Relaxed structures: Pm-3m YbIn(110) on C2/m Sr2Ru3O10(10-1)

3 cells of YbIn(110) on 1 of Sr2Ru3O10(10-1), with [1-10] along [010]; the film is strained by +4.5% and +1.4% in the plane and −0.7% along its normal. The learned potential PET-MAD placed the film on the substrate, for up to three pairs of terminations. DFT then relaxed up to 6 Å on each side of the interface, with the rest of the substrate held and the rest of the film rigid, and the same atoms of each slab alone.

The interface (15 In, 40 O, 12 Ru, 8 Sr and 15 Yb atoms), relaxed in r2SCAN+rVV10:
90
Lattice="5.5284 0 0 0 11.3748 0 0 0 38.4" pbc="T T F"
O 0.613 4.3 6.985
O 3.447 7.926 7.342
O 1.053 9.092 7.41
O 2.688 2.448 7.746
O 5.422 1.947 7.941
Ru 1.217 3.416 8.387
Ru 2.626 9.055 8.384
Sr 5.455 6.974 8.492
O 2.915 10.817 8.522
Ru 4.226 3.266 8.575
Sr 5.475 10.926 8.67
O 2.695 4.511 8.881
O 5.306 4.612 9.279
O 4.057 8.768 9.716
O 1.42 8.722 9.751
O 1.304 2.631 10.14
O 3.989 2.463 10.271
O 0.052 0.467 10.913
O 2.792 6.603 10.926
O 0.03 6.885 10.987
Sr 2.754 0.282 11.458
Ru 5.518 2.23 11.514
Ru 4.057 7.974 11.516
Sr 2.712 4.22 11.615
Ru 1.536 7.942 11.559
O 5.498 4 11.999
O 0.021 9.052 12.031
O 2.785 9.304 12.121
O 1.372 1.87 12.781
O 4.156 1.87 12.781
O 1.392 7.171 13.3
O 4.136 7.171 13.3
O 2.824 5.081 13.91
Sr 0.018 5.199 14.058
O 2.672 0.197 14.355
O 5.435 11.341 14.385
Sr 5.506 8.807 14.526
Ru 2.829 6.785 14.649
Ru 1.144 1.42 14.658
Ru 4.168 1.458 14.675
O 2.667 2.597 15.018
O 5.493 2.939 15.065
O 2.571 8.569 15.066
O 4.39 6.671 15.773
O 1.683 6.035 15.977
O 4.154 0.988 16.52
O 1.204 1.027 16.645
Sr 2.559 10.407 16.663
Sr 1.618 3.582 17.039
O 0.445 8.146 17.482
Ru 5.324 0.367 17.726
Ru 4.395 6.793 17.724
Ru 1.927 6.836 17.809
O 3.214 8.343 17.803
O 0.391 5.534 18.015
O 3.227 5.239 18.144
O 3.891 11.058 19.04
Yb 5.085 9.123 19.219
O 0.964 10.977 19.157
O 0.512 3.002 19.431
Yb 4.838 4.853 19.773
O 4.497 7.055 19.84
Yb 5.176 1.196 20.267
In 2.365 7.109 20.517
In 2.461 10.761 20.638
In 2.163 3.158 20.763
In 5.36 7.002 22.974
In 0.02 3.194 23.105
Yb 2.635 5.128 23.142
In 5.37 10.695 23.058
Yb 2.65 1.265 23.188
Yb 2.576 8.878 23.165
Yb 5.035 1.279 25.729
In 2.271 3.175 25.729
Yb 5.035 5.071 25.729
In 2.271 6.966 25.729
Yb 5.035 8.862 25.729
In 2.271 10.758 25.729
Yb 2.271 1.276 28.398
Yb 2.271 5.068 28.398
Yb 2.271 8.859 28.398
In 5.038 3.174 28.502
In 5.038 6.966 28.502
In 5.038 10.757 28.502
In 2.272 3.172 31.108
In 2.272 6.964 31.108
In 2.272 10.755 31.108
Yb 5.038 1.276 31.217
Yb 5.038 5.067 31.217
Yb 5.038 8.859 31.217

The strained slab of Pm-3m YbIn(110) alone (15 In and 15 Yb atoms), relaxed in r2SCAN+rVV10:
30
Lattice="5.5284 0 0 0 11.3748 0 0 0 24" pbc="T T F"
Yb 4.628 1.193 6.728
Yb 4.629 4.984 6.729
Yb 4.628 8.776 6.728
In 1.81 3.089 6.757
In 1.81 6.88 6.757
In 1.81 10.672 6.757
In 5.031 3.088 9.346
In 5.031 6.88 9.346
In 5.031 10.671 9.346
Yb 2.227 1.192 9.405
Yb 2.227 4.984 9.405
Yb 2.227 8.775 9.405
Yb 4.791 1.192 12.007
In 2.027 3.088 12.007
Yb 4.791 4.984 12.007
In 2.027 6.88 12.007
Yb 4.791 8.775 12.007
In 2.027 10.671 12.007
Yb 2.026 1.189 14.675
Yb 2.026 4.981 14.675
Yb 2.026 8.773 14.675
In 4.793 3.087 14.78
In 4.793 6.879 14.78
In 4.793 10.67 14.78
In 2.028 3.085 17.386
In 2.028 6.877 17.386
In 2.028 10.669 17.386
Yb 4.793 1.189 17.495
Yb 4.793 4.981 17.495
Yb 4.793 8.772 17.495

The interface (15 In, 40 O, 12 Ru, 8 Sr and 15 Yb atoms), relaxed in r2SCAN+rVV10:
90
Lattice="5.5284 0 0 0 11.3748 0 0 0 38.4" pbc="T T F"
O 1.317 9.154 7.136
O 4.175 9.156 7.154
O 2.761 2.004 7.756
O 5.525 1.703 7.855
O 2.791 7.199 8.185
Ru 2.736 8.97 8.172
Ru 1.281 3.071 8.321
Ru 4.236 3.07 8.325
O 2.758 4.289 8.362
O 5.522 4.515 8.412
Sr 5.494 7.054 8.404
Sr 5.504 10.698 8.653
O 2.778 10.656 8.887
O 1.39 8.709 9.696
O 4.138 8.725 9.715
O 1.419 2.643 10.143
O 4.105 2.638 10.146
O 0.006 0.527 10.798
O 2.771 6.546 10.868
O 0 6.797 10.925
Sr 2.757 0.233 11.332
Ru 5.527 2.252 11.435
Ru 1.505 7.922 11.421
Ru 4.027 7.926 11.421
Sr 2.758 4.155 11.664
O 0.003 4.02 11.95
O 0.002 8.993 11.977
O 2.768 9.259 12.056
O 1.372 1.87 12.705
O 4.156 1.87 12.705
O 1.392 7.171 13.224
O 4.136 7.171 13.224
O 2.747 5.091 13.881
Sr 5.454 5.225 13.992
O 2.711 0.183 14.332
O 5.516 11.373 14.279
Sr 0.025 8.883 14.479
Ru 4.243 1.402 14.567
Ru 1.194 1.471 14.621
Ru 2.678 6.798 14.598
O 2.747 2.591 14.868
O 5.449 2.949 14.94
O 3.051 8.53 15.052
O 1.092 6.694 15.655
O 3.759 5.949 16.014
O 4.247 1.087 16.552
O 1.425 1.269 16.576
Sr 2.89 10.402 16.63
O 0.263 10.155 16.825
Sr 3.732 3.478 16.884
Ru 0.754 6.514 17.56
Ru 0.155 0.502 17.66
O 4.738 7.775 17.698
O 2.042 8.081 17.667
O 1.962 4.929 17.834
Ru 3.218 6.552 17.838
O 4.841 5.355 18.266
Yb 0.434 9.161 18.798
O 1.699 11.048 18.971
O 5.212 2.429 19.066
O 4.601 10.89 19.192
Yb 0.711 4.32 19.569
Yb 0.455 0.85 20.357
In 3.469 2.754 20.534
In 3.155 6.737 20.548
In 3.084 10.412 20.545
In 0.169 6.675 22.552
In 0.05 2.917 22.926
Yb 2.891 4.759 22.965
Yb 2.918 8.538 23.032
In 0.144 10.348 23
Yb 2.925 0.952 23.096
Yb 0.412 0.947 25.596
In 3.176 2.843 25.596
Yb 0.412 4.739 25.596
In 3.176 6.635 25.596
Yb 0.412 8.53 25.596
In 3.176 10.426 25.596
Yb 3.175 0.944 28.264
Yb 3.175 4.736 28.264
Yb 3.175 8.528 28.264
In 0.414 2.842 28.369
In 0.414 6.634 28.369
In 0.414 10.425 28.369
In 3.177 2.84 30.975
In 3.177 6.632 30.975
In 3.177 10.424 30.975
Yb 0.414 0.944 31.084
Yb 0.414 4.736 31.084
Yb 0.414 8.527 31.084
